Relaxed point defects in La3TaS7 (P63)

Each is one defect in a periodic cell, named by the atoms that it adds and removes. Nearby atoms may have rearranged, and its site needn't be the most stable one. Unless it was free, the lattice is the bulk crystal's, which may come from another functional.

Ca in place of one La atom (CaLa17S42Ta6, charge +1), loosely relaxed in r2SCAN:
66
Lattice="10.468 0 0 5.234 9.0656 0 0 0 17.6156" pbc="T T T"
S 3.713 4.291 0.037
S 10.52 6.031 0.261
S 7.019 2.977 0.643
Ta 4.486 2.502 1.225
La 8.241 7.857 1.396
S 8.07 1.36 1.472
Ca 10.147 3.279 1.462
S 5.61 6.746 1.495
La 13.249 7.041 1.453
S 2.244 1.632 1.623
S 8.515 5.246 2.948
S 12.167 4.779 3.018
S 10.817 8.118 3.002
S 5.136 2.926 3.355
Ta 10.456 6.037 3.873
La 5.767 6.071 4.385
S 13.892 7.672 4.401
La 7.564 1.221 4.519
S 10.111 2.437 4.533
S 7.578 8.207 4.5
La 2.426 1.987 4.578
S 7.22 3.891 5.959
S 3.586 4.408 5.957
S 4.969 1.007 6.054
S 10.497 6.077 6.139
Ta 5.256 3.126 6.85
La 13.284 7.11 7.312
S 8.226 0.883 7.425
La 9.991 3.104 7.353
S 5.626 6.719 7.418
La 8.181 7.958 7.353
S 1.909 1.546 7.472
S 12.127 4.754 8.877
S 8.53 5.27 8.884
S 10.782 8.154 8.87
S 5.261 3.099 9.113
Ta 10.481 6.069 9.751
La 7.556 1.129 10.255
La 2.445 1.99 10.29
La 5.737 6.014 10.256
S 13.794 7.526 10.338
S 10.095 2.376 10.368
S 7.528 8.205 10.364
S 4.96 0.964 11.821
S 7.226 3.856 11.821
S 3.625 4.332 11.84
S 10.453 6.022 12.022
Ta 5.293 3.039 12.712
La 13.236 7.069 13.141
S 1.881 1.515 13.243
La 9.945 3.067 13.194
La 8.161 7.918 13.179
S 8.183 0.851 13.26
S 5.588 6.731 13.303
S 12.138 4.722 14.699
S 10.749 8.066 14.711
S 8.47 5.221 14.811
S 5.3 3.059 14.997
Ta 10.465 5.988 15.606
La 7.519 1.117 16.038
La 2.361 1.972 15.968
La 5.68 6.063 16.086
S 10.081 2.41 16.247
S 7.419 8.217 16.195
S 13.765 7.53 16.27
S 4.902 0.613 17.572

Ca in place of one La atom (CaLa17S42Ta6, atomic moments summing to 0.6 μB), relaxed in r2SCAN:
66
Lattice="10.468 0 0 5.234 9.0656 0 0 0 17.6156" pbc="T T T"
S 4.907 0.928 0.067
S 7.175 3.802 0.081
S 3.577 4.322 0.084
S 10.502 6.124 0.276
Ta 5.232 3.006 0.949
S 8.17 0.868 1.55
S 1.845 1.49 1.55
Ca 9.957 3.036 1.518
La 13.277 7.091 1.507
La 8.194 7.928 1.473
S 5.63 6.696 1.554
S 12.136 4.717 2.99
S 8.479 5.217 2.988
S 10.771 8.077 3.042
S 5.221 3.011 3.22
Ta 10.447 5.971 3.865
La 7.563 1.14 4.384
La 2.407 1.99 4.406
La 5.767 5.98 4.395
S 13.859 7.556 4.489
S 7.496 8.21 4.504
S 10.091 2.393 4.552
S 4.944 0.934 5.926
S 3.602 4.338 5.942
S 7.195 3.812 5.96
S 10.475 6.025 6.138
Ta 5.239 3.012 6.826
La 13.29 7.088 7.346
La 8.163 7.965 7.34
S 8.19 0.859 7.442
S 1.919 1.551 7.443
La 9.97 3.065 7.356
S 5.627 6.705 7.442
S 12.111 4.739 8.886
S 8.508 5.253 8.889
S 10.77 8.13 8.868
S 5.238 3.026 9.093
Ta 10.461 6.051 9.76
La 7.551 1.104 10.278
La 2.419 1.984 10.284
La 5.747 6.006 10.278
S 10.082 2.365 10.391
S 13.81 7.523 10.377
S 7.517 8.208 10.383
S 4.929 0.942 11.811
S 7.2 3.825 11.829
S 3.596 4.333 11.821
S 10.466 6.04 12.029
Ta 5.246 3.022 12.699
La 9.944 3.067 13.243
La 13.282 7.087 13.219
La 8.16 7.974 13.222
S 8.174 0.859 13.307
S 1.884 1.548 13.317
S 5.626 6.707 13.312
S 10.779 8.139 14.739
S 12.113 4.758 14.769
S 8.489 5.262 14.775
S 5.213 3.026 14.963
Ta 10.453 6.064 15.637
La 7.542 1.114 16.164
La 2.364 1.99 16.179
S 10.048 2.41 16.237
La 5.751 5.979 16.154
S 13.841 7.541 16.249
S 7.512 8.201 16.248

Ca in place of one La atom (CaLa35S84Ta12, charge -1), relaxed in r2SCAN:
132
Lattice="10.468 0 -11.7437 -5.234 9.0656 -11.7437 5.234 9.0656 11.7437" pbc="T T T"
La 2.816 7.091 -16.145
La 8.15 7.969 -16.139
La 4.73 12.134 -16.14
S 5.617 6.675 -16.043
S 2.954 9.923 -16.031
S 7.132 10.606 -16.025
S 8.496 5.278 -14.604
S 0.301 8.123 -14.61
S 6.88 13.795 -14.605
La 5.74 5.973 -13.199
La 2.311 10.154 -13.202
La 7.644 11.04 -13.193
S 3.346 7.518 -13.109
S 7.494 8.206 -13.103
S 4.839 11.45 -13.101
S 7.158 3.796 -11.667
S 3.568 4.327 -11.68
S -0.3 9.989 -11.685
S 10.159 9.995 -11.669
S 1.95 12.854 -11.666
S 8.819 13.387 -11.67
S -0.004 6.028 -11.464
S 10.479 6.098 -11.471
S 5.228 15.105 -11.46
Ta 5.216 3.01 -10.799
Ta -0.008 12.068 -10.792
Ta 10.469 12.08 -10.792
La 2.818 7.074 -10.268
La 8.158 7.942 -10.264
La -2.324 7.98 -10.269
La 4.722 12.13 -10.27
La 8.057 16.167 -10.266
S 8.186 0.846 -10.179
Ca 9.976 3.017 -10.238
S 5.616 6.677 -10.177
S 2.962 9.911 -10.165
S -3.335 10.589 -10.175
S 7.115 10.595 -10.161
S 10.86 15.725 -10.17
S 8.485 5.22 -8.768
S 1.641 4.728 -8.734
S 0.301 8.12 -8.739
S 10.766 8.071 -8.715
S 6.88 13.798 -8.736
S 3.272 14.324 -8.739
S 5.221 3.024 -8.527
S 0.013 12.084 -8.526
S 10.465 12.083 -8.524
Ta -0.012 6.036 -7.857
Ta 10.449 5.963 -7.882
Ta 5.227 15.105 -7.856
La 7.571 1.125 -7.368
La -2.841 11.051 -7.361
La 5.759 5.972 -7.344
La 2.308 10.147 -7.331
La 7.64 11.043 -7.328
La 10.974 15.054 -7.331
S 10.086 2.409 -7.188
S 3.355 7.514 -7.236
S -2.965 8.199 -7.231
S 7.491 8.21 -7.237
S 4.833 11.451 -7.238
S 8.584 16.597 -7.237
S 4.936 0.93 -5.813
S 7.193 3.801 -5.791
S 3.591 4.325 -5.8
S -0.311 9.998 -5.81
S 10.156 9.994 -5.809
S 1.953 12.857 -5.796
S 12.422 12.86 -5.798
S -1.652 13.393 -5.806
S 8.814 13.393 -5.799
S -0.002 6.032 -5.59
S 10.463 6.017 -5.607
S 5.227 15.102 -5.589
Ta 5.237 3.008 -4.92
Ta -0.007 12.079 -4.923
Ta 10.463 12.079 -4.924
La -0.526 3.067 -4.367
La 2.828 7.07 -4.393
La 13.288 7.077 -4.399
La 8.16 7.958 -4.405
La 4.717 12.131 -4.396
La 2.915 17.051 -4.389
S 1.876 1.548 -4.3
S 5.633 6.671 -4.302
S 2.961 9.911 -4.303
S 13.415 9.911 -4.299
S 7.11 10.595 -4.297
S 0.394 15.738 -4.299
S 1.652 4.741 -2.859
S 8.506 5.256 -2.859
S 0.305 8.13 -2.877
S 10.771 8.116 -2.871
S 6.878 13.795 -2.87
S 3.273 14.325 -2.865
S 5.228 3.015 -2.654
S -0.002 12.086 -2.655
S 10.459 12.078 -2.659
Ta -0.007 6.05 -1.983
Ta 10.463 6.039 -1.983
Ta 5.23 15.104 -1.986
La 5.745 5.98 -1.461
La 2.306 10.145 -1.464
La 7.638 11.043 -1.461
La 0.511 15.052 -1.458
La 2.349 1.993 -1.422
S -0.422 2.418 -1.388
S 3.361 7.523 -1.362
S 13.82 7.509 -1.372
S 7.501 8.205 -1.369
La 12.802 10.162 -1.422
S 4.832 11.448 -1.362
S 2.266 17.273 -1.369
S 3.59 4.33 0.07
S 10.145 9.991 0.058
S 1.959 12.858 0.07
La 2.809 7.063 1.485
La 8.151 7.972 1.472
La 4.713 12.129 1.486
S 5.626 6.68 1.57
S 2.947 9.91 1.57
S 7.107 10.604 1.577
S 1.67 4.715 2.982
S 10.763 8.122 3.009
S 3.267 14.319 3.01
La 5.748 5.986 4.41
La 2.313 10.145 4.415
La 7.64 11.05 4.42
S 3.375 7.529 4.511
S 7.504 8.211 4.509
S 4.835 11.447 4.514
